Relaxed surfaces of Mo4Ti12N15 (I4/mmm)

Miller indices refer to the conventional cell with roughly a = 8.5 Å, c = 8.5 Å. A slab's termination, or an adsorbate's site, needn't be the most stable one. Unless it was free, the lattice is the bulk crystal's, which may come from another functional.

A (001) slab (12 Mo, 45 N and 36 Ti atoms), relaxed in r2SCAN with the first 46 atoms held:
93
Lattice="8.4637 0 0 0 8.4637 0 0 0 25.3546" pbc="T T F"
N 4.232 0 6.033
N 2.145 2.145 6.002
N 6.319 2.145 6.002
N 0 4.232 6.033
N 2.145 6.319 6.002
N 6.319 6.319 6.002
N 4.232 4.232 6.081
Ti 4.232 2.091 6.178
Ti 2.091 4.232 6.178
Ti 6.373 4.232 6.178
Ti 4.232 6.373 6.178
Mo 2.049 0 6.269
Mo 6.415 0 6.269
Mo 0 2.049 6.269
Mo 0 6.415 6.269
N 4.232 2.118 8.147
N 2.118 4.232 8.147
N 6.346 4.232 8.147
N 4.232 6.346 8.147
Ti 0 0 8.201
Ti 4.232 0 8.22
Ti 2.089 2.089 8.178
Ti 6.375 2.089 8.178
Ti 0 4.232 8.22
Ti 2.089 6.375 8.178
Ti 6.375 6.375 8.178
N 2.117 0 8.291
N 6.347 0 8.291
N 0 2.117 8.291
Ti 4.232 4.232 8.279
N 0 6.347 8.291
N 0 0 10.338
Ti 2.111 0 10.338
N 4.232 0 10.338
Ti 6.353 0 10.338
Ti 0 2.111 10.338
N 2.089 2.089 10.338
N 6.374 2.089 10.338
Mo 4.232 2.245 10.338
N 0 4.232 10.338
Mo 2.245 4.232 10.338
Mo 6.218 4.232 10.338
Mo 4.232 6.218 10.338
Ti 0 6.353 10.338
N 2.089 6.374 10.338
N 6.374 6.374 10.338
N 2.112 0 12.418
N 6.352 0 12.418
N 0 2.112 12.418
Ti 2.157 2.157 12.414
Ti 6.307 2.157 12.414
Ti 4.232 4.232 12.439
Ti 2.157 6.307 12.414
Ti 6.307 6.307 12.414
N 0 6.352 12.418
Ti 0 0 12.531
Ti 4.232 0 12.487
N 4.232 2.104 12.482
Ti 0 4.232 12.487
N 2.104 4.232 12.482
N 6.36 4.232 12.482
N 4.232 6.36 12.482
N 4.232 4.232 14.536
Mo 1.986 0 14.609
N 4.232 0 14.601
Mo 6.478 0 14.609
Mo 0 1.986 14.609
N 2.137 2.137 14.561
N 6.327 2.137 14.561
Ti 4.232 2.181 14.572
N 0 4.232 14.601
Ti 2.181 4.232 14.572
Ti 6.283 4.232 14.572
N 2.137 6.327 14.561
Ti 4.232 6.283 14.572
N 6.327 6.327 14.561
Mo 0 6.478 14.609
Ti 0 0 16.609
Ti 4.232 0 16.558
Ti 2.058 2.058 16.558
Ti 6.406 2.058 16.558
Ti 0 4.232 16.558
Ti 4.232 4.232 16.567
Ti 2.058 6.406 16.558
Ti 6.406 6.406 16.558
N 4.232 2.101 16.699
N 2.101 4.232 16.699
N 6.362 4.232 16.699
N 4.232 6.362 16.699
N 2.119 0 16.839
N 6.345 0 16.839
N 0 2.119 16.839
N 0 6.345 16.839

A (001) slab (12 Mo, 45 N and 36 Ti atoms), relaxed in r2SCAN with the first 47 atoms held:
93
Lattice="8.4637 0 0 0 8.4637 0 0 0 25.3546" pbc="T T F"
N 2.119 0 6.027
N 6.345 0 6.027
N 0 2.119 6.027
N 0 6.345 6.027
N 4.232 2.1 6.143
N 2.1 4.232 6.143
N 6.364 4.232 6.143
N 4.232 6.364 6.143
Ti 0 0 6.256
Ti 4.232 0 6.295
Ti 2.069 2.069 6.288
Ti 6.395 2.069 6.288
Ti 0 4.232 6.295
Ti 4.232 4.232 6.282
Ti 2.069 6.395 6.288
Ti 6.395 6.395 6.288
Mo 1.98 0 8.254
N 4.232 0 8.253
Mo 6.483 0 8.254
Mo 0 1.98 8.254
N 2.136 2.136 8.272
N 6.328 2.136 8.272
Ti 4.232 2.191 8.282
N 0 4.232 8.253
Ti 2.191 4.232 8.282
N 4.232 4.232 8.335
Ti 6.272 4.232 8.282
N 2.136 6.328 8.272
Ti 4.232 6.272 8.282
N 6.328 6.328 8.272
Mo 0 6.483 8.254
Ti 0 0 10.338
N 2.114 0 10.435
Ti 4.232 0 10.398
N 6.35 0 10.435
N 0 2.114 10.435
Ti 2.116 2.116 10.398
N 4.232 2.118 10.36
Ti 6.348 2.116 10.398
Ti 0 4.232 10.398
N 2.118 4.232 10.36
N 6.346 4.232 10.36
N 0 6.35 10.435
Ti 2.116 6.348 10.398
N 4.232 6.346 10.36
Ti 6.348 6.348 10.398
Ti 4.232 4.232 10.458
N 0 0 12.493
Ti 2.107 0 12.517
N 4.232 0 12.499
Ti 6.357 0 12.517
Ti 0 2.107 12.517
N 2.088 2.088 12.522
N 6.375 2.088 12.522
Mo 4.232 2.242 12.495
N 0 4.232 12.499
Mo 2.242 4.232 12.495
Mo 6.222 4.232 12.495
Mo 4.232 6.222 12.495
Ti 0 6.357 12.517
N 2.088 6.375 12.522
N 6.375 6.375 12.522
Ti 0 0 14.643
N 2.117 0 14.56
Ti 4.232 0 14.623
N 6.347 0 14.56
N 0 2.117 14.56
Ti 0 4.232 14.623
Ti 4.232 4.232 14.567
N 0 6.347 14.56
Ti 2.088 2.088 14.677
N 4.232 2.118 14.7
Ti 6.376 2.088 14.677
N 2.118 4.232 14.7
N 6.346 4.232 14.7
N 4.232 6.346 14.7
Ti 2.088 6.376 14.677
Ti 6.376 6.376 14.677
Mo 2.051 0 16.581
Mo 6.413 0 16.581
Mo 0 2.051 16.581
Mo 0 6.413 16.581
Ti 4.232 2.092 16.671
Ti 2.092 4.232 16.671
Ti 6.372 4.232 16.671
Ti 4.232 6.372 16.671
N 4.232 0 16.813
N 2.146 2.146 16.848
N 6.318 2.146 16.848
N 0 4.232 16.813
N 4.232 4.232 16.766
N 2.146 6.318 16.848
N 6.318 6.318 16.848

A (001) slab with H added as an adsorbate (1 H, 12 Mo, 45 N and 36 Ti atoms), relaxed in r2SCAN with the first 47 atoms held:
94
Lattice="8.4637 0 0 0 8.4637 0 0 0 25.3546" pbc="T T F"
N 2.119 0 6.027
N 6.345 0 6.027
N 0 2.119 6.027
N 0 6.345 6.027
N 4.232 2.1 6.143
N 2.1 4.232 6.143
N 6.364 4.232 6.143
N 4.232 6.364 6.143
Ti 0 0 6.256
Ti 4.232 0 6.295
Ti 2.069 2.069 6.288
Ti 6.395 2.069 6.288
Ti 0 4.232 6.295
Ti 4.232 4.232 6.282
Ti 2.069 6.395 6.288
Ti 6.395 6.395 6.288
Mo 1.98 0 8.254
N 4.232 0 8.253
Mo 6.483 0 8.254
Mo 0 1.98 8.254
N 2.136 2.136 8.272
N 6.328 2.136 8.272
Ti 4.232 2.191 8.282
N 0 4.232 8.253
Ti 2.191 4.232 8.282
N 4.232 4.232 8.335
Ti 6.272 4.232 8.282
N 2.136 6.328 8.272
Ti 4.232 6.272 8.282
N 6.328 6.328 8.272
Mo 0 6.483 8.254
Ti 0 0 10.338
N 2.114 0 10.435
Ti 4.232 0 10.398
N 6.35 0 10.435
N 0 2.114 10.435
Ti 2.116 2.116 10.398
N 4.232 2.118 10.36
Ti 6.348 2.116 10.398
Ti 0 4.232 10.398
N 2.118 4.232 10.36
N 6.346 4.232 10.36
N 0 6.35 10.435
Ti 2.116 6.348 10.398
N 4.232 6.346 10.36
Ti 6.348 6.348 10.398
Ti 4.232 4.232 10.458
N 0 0 12.503
N 4.232 0 12.501
Ti 6.366 0.001 12.507
N 2.088 2.088 12.52
N 6.372 2.091 12.529
Ti 8.462 2.098 12.507
Mo 4.231 2.239 12.494
N 0 4.232 12.501
Mo 2.239 4.231 12.494
Mo 6.224 4.232 12.493
Mo 4.232 6.224 12.493
Ti 0.001 6.366 12.507
N 2.091 6.372 12.529
N 6.375 6.375 12.524
Ti 2.098 8.462 12.507
Ti 0.001 0.001 14.649
N 2.117 0.005 14.56
Ti 4.232 0.001 14.618
N 0.005 2.117 14.56
Ti 0.001 4.232 14.618
Ti 4.233 4.233 14.566
N 8.462 6.348 14.561
N 6.348 8.462 14.561
Ti 2.093 2.093 14.664
N 4.237 2.118 14.697
Ti 6.384 2.083 14.691
N 2.118 4.237 14.697
N 6.347 4.23 14.698
N 4.23 6.347 14.698
Ti 2.083 6.384 14.691
Ti 6.375 6.375 14.673
Mo 6.399 0.003 16.597
Mo 8.458 2.063 16.596
Mo 0.003 6.399 16.597
Mo 2.063 8.458 16.596
Ti 4.233 2.098 16.668
Ti 2.098 4.233 16.668
Ti 6.367 4.232 16.67
Ti 4.232 6.367 16.67
N 4.231 0.001 16.829
N 2.155 2.155 16.831
N 0.001 4.231 16.829
N 4.232 4.232 16.767
N 6.308 6.308 16.839
H 0 0 16.904
N 6.307 2.157 16.854
N 2.157 6.307 16.854

A (001) slab with H added as an adsorbate (1 H, 12 Mo, 45 N and 36 Ti atoms), relaxed in r2SCAN with the first 47 atoms held:
94
Lattice="8.4637 0 0 0 8.4637 0 0 0 25.3546" pbc="T T F"
N 2.119 0 6.027
N 6.345 0 6.027
N 0 2.119 6.027
N 0 6.345 6.027
N 4.232 2.1 6.143
N 2.1 4.232 6.143
N 6.364 4.232 6.143
N 4.232 6.364 6.143
Ti 0 0 6.256
Ti 4.232 0 6.295
Ti 2.069 2.069 6.288
Ti 6.395 2.069 6.288
Ti 0 4.232 6.295
Ti 4.232 4.232 6.282
Ti 2.069 6.395 6.288
Ti 6.395 6.395 6.288
Mo 1.98 0 8.254
N 4.232 0 8.253
Mo 6.483 0 8.254
Mo 0 1.98 8.254
N 2.136 2.136 8.272
N 6.328 2.136 8.272
Ti 4.232 2.191 8.282
N 0 4.232 8.253
Ti 2.191 4.232 8.282
N 4.232 4.232 8.335
Ti 6.272 4.232 8.282
N 2.136 6.328 8.272
Ti 4.232 6.272 8.282
N 6.328 6.328 8.272
Mo 0 6.483 8.254
Ti 0 0 10.338
N 2.114 0 10.435
Ti 4.232 0 10.398
N 6.35 0 10.435
N 0 2.114 10.435
Ti 2.116 2.116 10.398
N 4.232 2.118 10.36
Ti 6.348 2.116 10.398
Ti 0 4.232 10.398
N 2.118 4.232 10.36
N 6.346 4.232 10.36
N 0 6.35 10.435
Ti 2.116 6.348 10.398
N 4.232 6.346 10.36
Ti 6.348 6.348 10.398
Ti 4.232 4.232 10.458
N -0.001 0 12.498
Ti 2.107 0 12.501
N 4.233 0 12.495
Ti 6.362 0 12.525
Ti 0.003 2.103 12.524
N 2.089 2.091 12.527
N 6.373 2.089 12.53
Mo 4.23 2.239 12.492
N 0 4.232 12.502
Mo 2.239 4.232 12.484
Mo 6.224 4.232 12.492
Mo 4.23 6.224 12.492
Ti 0.003 6.361 12.524
N 2.089 6.372 12.527
N 6.373 6.374 12.53
N 2.122 0 14.521
Ti 4.193 0 14.635
N 6.343 0 14.572
N 8.462 2.12 14.568
Ti 0.003 4.232 14.629
Ti 4.223 4.232 14.565
N 8.462 6.344 14.568
Ti 0.03 0 14.66
Ti 2.087 2.039 14.703
N 4.228 2.117 14.705
Ti 6.376 2.074 14.692
N 2.113 4.232 14.696
N 6.343 4.232 14.701
N 4.228 6.346 14.705
Ti 2.087 6.424 14.703
Ti 6.376 6.39 14.692
Mo 6.432 0 16.589
Mo 8.46 2.07 16.587
Mo 8.46 6.394 16.587
Mo 2.051 0 16.73
Ti 4.213 2.094 16.683
Ti 2.091 4.232 16.671
Ti 6.362 4.232 16.675
Ti 4.213 6.37 16.683
N 4.238 0 16.769
N 6.311 2.144 16.846
N 2.144 2.167 16.836
N 4.23 4.232 16.766
N 8.457 4.232 16.826
N 2.144 6.296 16.836
N 6.311 6.319 16.846
H 1.944 0 18.469

A (001) slab with N added as an adsorbate (12 Mo, 46 N and 36 Ti atoms), relaxed in r2SCAN with the first 47 atoms held:
94
Lattice="8.4637 0 0 0 8.4637 0 0 0 25.3546" pbc="T T F"
N 2.119 0 6.027
N 6.345 0 6.027
N 0 2.119 6.027
N 0 6.345 6.027
N 4.232 2.1 6.143
N 2.1 4.232 6.143
N 6.364 4.232 6.143
N 4.232 6.364 6.143
Ti 0 0 6.256
Ti 4.232 0 6.295
Ti 2.069 2.069 6.288
Ti 6.395 2.069 6.288
Ti 0 4.232 6.295
Ti 4.232 4.232 6.282
Ti 2.069 6.395 6.288
Ti 6.395 6.395 6.288
Mo 1.98 0 8.254
N 4.232 0 8.253
Mo 6.483 0 8.254
Mo 0 1.98 8.254
N 2.136 2.136 8.272
N 6.328 2.136 8.272
Ti 4.232 2.191 8.282
N 0 4.232 8.253
Ti 2.191 4.232 8.282
N 4.232 4.232 8.335
Ti 6.272 4.232 8.282
N 2.136 6.328 8.272
Ti 4.232 6.272 8.282
N 6.328 6.328 8.272
Mo 0 6.483 8.254
Ti 0 0 10.338
N 2.114 0 10.435
Ti 4.232 0 10.398
N 6.35 0 10.435
N 0 2.114 10.435
Ti 2.116 2.116 10.398
N 4.232 2.118 10.36
Ti 6.348 2.116 10.398
Ti 0 4.232 10.398
N 2.118 4.232 10.36
N 6.346 4.232 10.36
N 0 6.35 10.435
Ti 2.116 6.348 10.398
N 4.232 6.346 10.36
Ti 6.348 6.348 10.398
Ti 4.232 4.232 10.458
N 0 -0.001 12.506
Ti 2.105 -0.001 12.515
N 4.232 -0.001 12.489
Ti 6.358 -0.001 12.515
Ti 0 2.105 12.515
N 2.089 2.088 12.53
N 6.375 2.088 12.53
Mo 4.232 2.235 12.493
N 0 4.231 12.489
Mo 2.236 4.231 12.493
Mo 6.228 4.231 12.493
Mo 4.232 6.227 12.493
Ti 0 6.358 12.515
N 2.089 6.374 12.53
N 6.374 6.374 12.53
N 0 2.124 14.566
Ti 0 4.231 14.608
Ti 4.232 4.231 14.568
N 0 6.338 14.566
Ti 0 8.463 14.629
N 2.125 8.463 14.566
Ti 4.232 8.463 14.608
N 6.339 8.463 14.566
Ti 2.081 2.08 14.693
N 4.232 2.117 14.697
Ti 6.383 2.08 14.693
N 2.118 4.231 14.697
N 6.345 4.231 14.697
N 4.232 6.344 14.697
Ti 2.081 6.382 14.694
Ti 6.383 6.382 14.694
Mo 0 1.968 16.619
Mo 0 6.491 16.62
Mo 1.971 8.461 16.619
Mo 6.493 8.461 16.619
Ti 4.232 2.102 16.663
Ti 2.103 4.231 16.663
Ti 6.361 4.231 16.663
Ti 4.232 6.359 16.663
N 0 4.23 16.752
N 4.232 4.231 16.763
N 4.232 8.462 16.752
N 2.148 2.146 16.862
N 6.316 2.146 16.862
N 2.148 6.314 16.863
N 6.316 6.314 16.863
N 0 8.462 17.492
